Relaxed structures: Fm-3m Pt(111) on P2/c NiWO4(120)

8 cells of Pt(111) on 1 of NiWO4(120), with [1-21] along [001]; the film is strained by +1.5% and −3.8% in the plane and +1.6% along its normal. The learned potential PET-MAD placed the film on the substrate, for up to three pairs of terminations. DFT then relaxed up to 6 Å on each side of the interface, with the rest of the substrate held and the rest of the film rigid, and the same atoms of each slab alone.

The interface (Ni16O64Pt48W16), relaxed in r2SCAN+rVV10:
144
Lattice="4.89 0 0 -0.0401 10.7144 0 0 0 48" pbc="T T F"
O 0.711 5.124 7.223
O 4.346 8.455 7.34
Ni 0.626 6.974 7.789
O 1.527 2.332 8.182
W 1.45 4.073 8.472
O 2.759 10.478 8.489
O 3.063 4.756 8.636
O 2.135 7.769 8.775
W 3.605 9.003 8.866
Ni 1.275 0.723 9.428
O 4.682 7.123 9.693
O 0.288 9.588 9.746
O 4.431 1.648 9.913
O 0.574 4.386 10.005
Ni 3.745 5.429 10.382
W 1.246 7.885 10.723
O 2.782 8.948 10.85
O 2.008 6.321 11.115
O 2.957 3.675 11.154
O 2.145 1.015 11.273
W 3.71 2.065 11.449
Ni 1.262 4.473 11.964
O 4.605 0.383 12.338
O 4.434 5.591 12.334
O 0.451 8.313 12.259
O 0.374 2.723 12.366
Ni 3.644 9.368 12.722
W 1.253 1.059 13.233
O 2.817 2.132 13.425
O 2.912 7.599 13.573
O 1.978 10.174 13.567
O 2.114 4.926 13.716
W 3.678 6 13.907
Ni 1.222 8.422 14.321
O 4.423 9.459 14.723
O 0.487 1.475 14.813
O 4.559 4.284 14.755
O 0.351 6.651 14.782
Ni 3.688 2.512 15.216
W 1.232 4.935 15.629
O 2.796 6.008 15.821
O 2.932 0.761 15.969
O 1.998 3.336 15.963
O 2.094 8.802 16.112
W 3.657 9.876 16.303
Ni 1.242 1.584 16.717
O 4.444 2.621 17.119
O 0.467 5.351 17.209
O 4.538 8.16 17.151
O 0.332 10.527 17.178
Ni 3.667 6.388 17.612
W 1.212 8.811 18.025
O 2.776 9.884 18.217
O 2.912 4.637 18.365
O 1.978 7.212 18.359
O 2.113 1.964 18.508
W 3.678 3.037 18.699
Ni 1.222 5.46 19.113
O 4.559 1.322 19.547
O 4.423 6.497 19.515
O 0.351 3.688 19.574
O 0.447 9.227 19.605
Ni 3.647 10.264 20.008
W 1.232 1.973 20.421
O 2.796 3.046 20.613
O 1.998 0.373 20.755
O 2.892 8.513 20.761
O 2.094 5.84 20.904
W 3.648 6.894 21.09
Ni 1.199 9.337 21.532
O 4.529 5.225 21.947
O 0.454 2.386 21.995
O 0.325 7.579 21.97
O 4.406 10.379 22.007
Ni 3.642 3.462 22.39
W 1.19 5.903 22.88
O 2.766 6.943 23.061
O 2.885 1.677 23.178
O 1.969 4.287 23.185
O 2.034 9.748 23.402
W 3.648 0.093 23.558
Ni 1.169 2.528 23.887
O 4.403 3.606 24.273
O 0.416 6.323 24.396
O 4.52 9.068 24.451
O 0.225 0.806 24.564
Ni 3.636 7.247 24.882
W 1.21 9.667 25.324
O 2.736 0.161 25.486
O 1.972 3.067 25.624
O 2.071 8.189 25.695
W 3.523 3.869 25.813
O 3.3 5.622 26.028
Ni 4.025 0.903 26.766
O 0.359 10.081 26.885
O 4.498 2.838 26.959
Pt 2.743 1.068 29.022
Pt 0.206 2.45 29.018
Pt 0.347 10.424 29.017
Pt 2.633 3.778 29.125
Pt 0.267 5.128 29.14
Pt 2.711 6.44 29.108
Pt 0.234 7.754 29.142
Pt 2.726 9.096 29.115
Pt 0.6 1.098 31.302
Pt 3.022 2.424 31.445
Pt 3.019 10.467 31.439
Pt 0.563 3.767 31.459
Pt 3.005 5.104 31.48
Pt 0.554 6.451 31.509
Pt 3.001 7.785 31.482
Pt 0.566 9.136 31.454
Pt 0.879 2.417 33.743
Pt 0.858 10.488 33.742
Pt 3.343 1.091 33.767
Pt 3.311 3.768 33.796
Pt 0.863 5.101 33.798
Pt 3.3 6.451 33.798
Pt 0.851 7.807 33.795
Pt 3.297 9.134 33.792
Pt 1.488 1.096 36.088
Pt 3.928 2.435 36.088
Pt 1.478 3.775 36.088
Pt 3.918 5.114 36.088
Pt 1.468 6.453 36.088
Pt 3.908 7.792 36.088
Pt 1.458 9.132 36.088
Pt 3.898 10.471 36.088
Pt 4.751 1.099 38.373
Pt 2.301 2.438 38.373
Pt 4.741 3.777 38.373
Pt 2.291 5.117 38.373
Pt 4.731 6.456 38.373
Pt 2.281 7.795 38.373
Pt 4.721 9.135 38.373
Pt 2.271 10.474 38.373
Pt 3.117 1.098 40.7
Pt 0.667 2.437 40.7
Pt 3.107 3.777 40.7
Pt 0.657 5.116 40.7
Pt 3.097 6.455 40.7
Pt 0.647 7.795 40.7
Pt 3.087 9.134 40.7
Pt 0.637 10.473 40.7

The strained slab of Fm-3m Pt(111) alone (Pt48), relaxed in r2SCAN+rVV10:
48
Lattice="4.89 0 0 -0.0401 10.7144 0 0 0 25.6" pbc="T T F"
Pt 1.428 1.099 7.088
Pt 3.868 2.438 7.088
Pt 1.419 3.778 7.088
Pt 3.858 5.117 7.088
Pt 1.408 6.456 7.088
Pt 3.848 7.795 7.087
Pt 1.399 9.135 7.088
Pt 3.838 10.474 7.088
Pt 4.715 1.102 9.386
Pt 2.265 2.441 9.385
Pt 4.706 3.78 9.385
Pt 2.257 5.12 9.385
Pt 4.697 6.459 9.385
Pt 2.247 7.798 9.385
Pt 4.686 9.137 9.385
Pt 2.235 10.477 9.385
Pt 3.103 1.103 11.662
Pt 0.653 2.443 11.662
Pt 3.094 3.782 11.662
Pt 0.644 5.121 11.662
Pt 3.084 6.461 11.662
Pt 0.634 7.8 11.662
Pt 3.074 9.139 11.662
Pt 0.623 10.479 11.662
Pt 1.485 1.106 13.941
Pt 3.925 2.445 13.941
Pt 1.475 3.784 13.941
Pt 3.915 5.124 13.941
Pt 1.465 6.463 13.941
Pt 3.905 7.802 13.941
Pt 1.455 9.141 13.941
Pt 3.895 10.481 13.941
Pt 4.748 1.109 16.226
Pt 2.298 2.448 16.226
Pt 4.738 3.787 16.226
Pt 2.288 5.127 16.226
Pt 4.728 6.466 16.226
Pt 2.278 7.805 16.226
Pt 4.718 9.144 16.226
Pt 2.268 10.484 16.226
Pt 3.114 1.108 18.552
Pt 0.664 2.447 18.552
Pt 3.104 3.786 18.552
Pt 0.654 5.126 18.552
Pt 3.094 6.465 18.552
Pt 0.644 7.804 18.552
Pt 3.084 9.144 18.552
Pt 0.634 10.483 18.552
